Relaxed surfaces of Sr3Ca2V3O13 (P21/m)

Miller indices refer to the conventional cell with roughly a = 9.9 Å, b = 7.3 Å, c = 9.9 Å, beta = 120.0°. A slab's termination, or an adsorbate's site, needn't be the most stable one. Unless it was free, the lattice is the bulk crystal's, which may come from another functional.

A (010) slab (4 Ca, 26 O, 6 Sr and 6 V atoms), relaxed in r2SCAN+U with the first 8 atoms held:
42
Lattice="9.8418 0 0 -4.874 8.6057 0 0 0 22.6884" pbc="T T F"
O 0.776 2.825 9.624
O -2.797 6.468 9.641
O 2.045 7.707 9.621
Sr 4.971 2.835 10.09
Sr -0.004 5.77 10.097
O 7.765 2.138 10.546
O 2.923 0.899 10.566
O 4.192 5.781 10.563
Sr -0.015 5.705 6.66
O 0.577 3.031 6.933
O -2.565 6.492 6.913
O 2.077 7.496 6.913
O 6.319 1.398 8.179
O 3.099 2.515 8.165
V 1.631 3.342 8.23
O 5.448 4.729 8.21
V -2.877 5.478 8.239
O -0.285 7.611 8.231
V 1.314 8.309 8.194
Sr 2.37 0.07 8.341
O -1.457 4.468 8.326
O 1.741 5.077 8.327
O 4.765 8.558 8.321
Ca 8.608 2.145 8.432
Ca 3.677 6.39 8.425
Ca 1.29 2.215 11.762
Ca -3.641 6.461 11.755
Sr 2.598 8.535 11.846
O 0.203 0.047 11.866
V 7.845 3.128 11.948
O 3.226 3.529 11.859
O 6.425 4.138 11.861
V 3.653 0.296 11.993
O 5.252 0.994 11.957
O -0.48 3.876 11.977
V 3.337 5.264 11.957
O 1.869 6.091 12.022
O -1.351 7.208 12.008
O 2.892 1.11 13.274
O 7.532 2.113 13.275
O 4.391 5.574 13.254
Sr 4.982 2.9 13.527

A (010) slab with H added as an adsorbate (4 Ca, 1 H, 26 O, 6 Sr and 6 V atoms, net moment 1 μB), relaxed in r2SCAN+U with the first 17 atoms held:
43
Lattice="9.8418 0 0 -4.874 8.6057 0 0 0 22.6884" pbc="T T F"
Sr -0.015 5.705 6.661
O 0.577 3.031 6.934
O -2.565 6.492 6.913
O 2.077 7.496 6.914
O 6.319 1.398 8.179
O 3.099 2.515 8.166
V 1.631 3.342 8.231
O 5.448 4.729 8.21
V -2.877 5.478 8.24
O -0.285 7.611 8.231
V 1.314 8.309 8.194
Sr 2.37 0.07 8.342
O -1.457 4.468 8.326
O 1.741 5.077 8.328
O 4.765 8.558 8.321
Ca 8.608 2.145 8.432
Ca 3.677 6.39 8.425
O 0.761 2.718 9.568
O -2.785 6.527 9.6
O 2.053 7.709 9.614
Sr 4.991 2.764 9.769
Sr 0.013 5.879 10.406
O 2.938 0.919 10.555
O 7.785 2.054 10.555
O 4.221 6.073 10.63
H 0.194 0.127 10.71
O 3.283 3.614 11.618
O 0.253 0.122 11.677
Ca 1.33 2.263 11.737
O 6.473 4.18 11.688
Ca -3.609 6.529 11.752
O 5.298 0.968 11.868
V 7.847 3.141 11.876
O -0.46 3.883 11.924
V 3.391 5.316 11.918
Sr 2.677 8.543 11.859
V 3.688 0.357 11.979
O 1.901 6.108 12.1
O -1.357 7.261 12.071
O 2.989 1.265 13.238
O 7.492 2.199 13.243
O 4.444 5.487 13.246
Sr 5.011 2.952 13.392

A (010) slab with H added as an adsorbate (4 Ca, 1 H, 26 O, 6 Sr and 6 V atoms, net moment 1 μB), relaxed in r2SCAN+U with the first 17 atoms held:
43
Lattice="9.8418 0 0 -4.874 8.6057 0 0 0 22.6884" pbc="T T F"
Sr -0.015 5.705 6.661
O 0.577 3.031 6.934
O -2.565 6.492 6.913
O 2.077 7.496 6.914
O 6.319 1.398 8.179
O 3.099 2.515 8.166
V 1.631 3.342 8.231
O 5.448 4.729 8.21
V -2.877 5.478 8.24
O -0.285 7.611 8.231
V 1.314 8.309 8.194
Sr 2.37 0.07 8.342
O -1.457 4.468 8.326
O 1.741 5.077 8.328
O 4.765 8.558 8.321
Ca 8.608 2.145 8.432
Ca 3.677 6.39 8.425
O 0.759 2.73 9.569
O -2.781 6.526 9.599
O 2.041 7.697 9.611
Sr 4.991 2.765 9.749
Sr 0.024 5.877 10.417
O 2.855 0.871 10.585
O 7.863 2.029 10.571
O 4.206 6.171 10.67
O 3.27 3.633 11.558
O 6.481 4.169 11.639
Ca 1.314 2.242 11.72
Ca -3.608 6.546 11.742
O 5.293 0.956 11.789
Sr 2.732 8.531 11.826
V 7.856 3.139 11.877
V 3.389 5.324 11.922
V 3.69 0.346 11.977
O -0.456 3.889 11.951
O 1.904 6.109 12.134
O -1.344 7.252 12.092
O 0.286 0.1 12.295
H 0.444 0.157 13.244
O 7.468 2.208 13.242
O 3.038 1.277 13.25
O 4.443 5.432 13.253
Sr 5.012 2.942 13.362

A (010) slab (4 Ca, 26 O, 6 Sr and 6 V atoms), relaxed in r2SCAN+U with the first 17 atoms held:
42
Lattice="9.8418 0 0 -4.874 8.6057 0 0 0 22.6884" pbc="T T F"
Sr -0.015 5.705 6.661
O 0.577 3.031 6.934
O -2.565 6.492 6.913
O 2.077 7.496 6.914
O 6.319 1.398 8.179
O 3.099 2.515 8.166
V 1.631 3.342 8.231
O 5.448 4.729 8.21
V -2.877 5.478 8.24
O -0.285 7.611 8.231
V 1.314 8.309 8.194
Sr 2.37 0.07 8.342
O -1.457 4.468 8.326
O 1.741 5.077 8.328
O 4.765 8.558 8.321
Ca 8.608 2.145 8.432
Ca 3.677 6.39 8.425
O 0.76 2.736 9.572
O -2.777 6.522 9.602
O 2.039 7.698 9.613
Sr 4.991 2.763 9.75
Sr 0.019 5.875 10.405
O 2.877 0.894 10.571
O 7.843 2.029 10.565
O 4.218 6.166 10.664
O 3.285 3.639 11.564
Ca 1.332 2.277 11.73
O 6.477 4.163 11.651
O 5.289 0.967 11.808
Ca -3.589 6.518 11.753
Sr 2.691 8.533 11.838
V 7.854 3.133 11.875
O -0.461 3.89 11.943
V 3.397 5.331 11.919
O 0.288 0.115 12.038
V 3.684 0.354 11.972
O 1.905 6.106 12.125
O -1.343 7.258 12.079
O 3.02 1.282 13.239
O 7.474 2.198 13.24
O 4.449 5.449 13.251
Sr 5.011 2.946 13.372
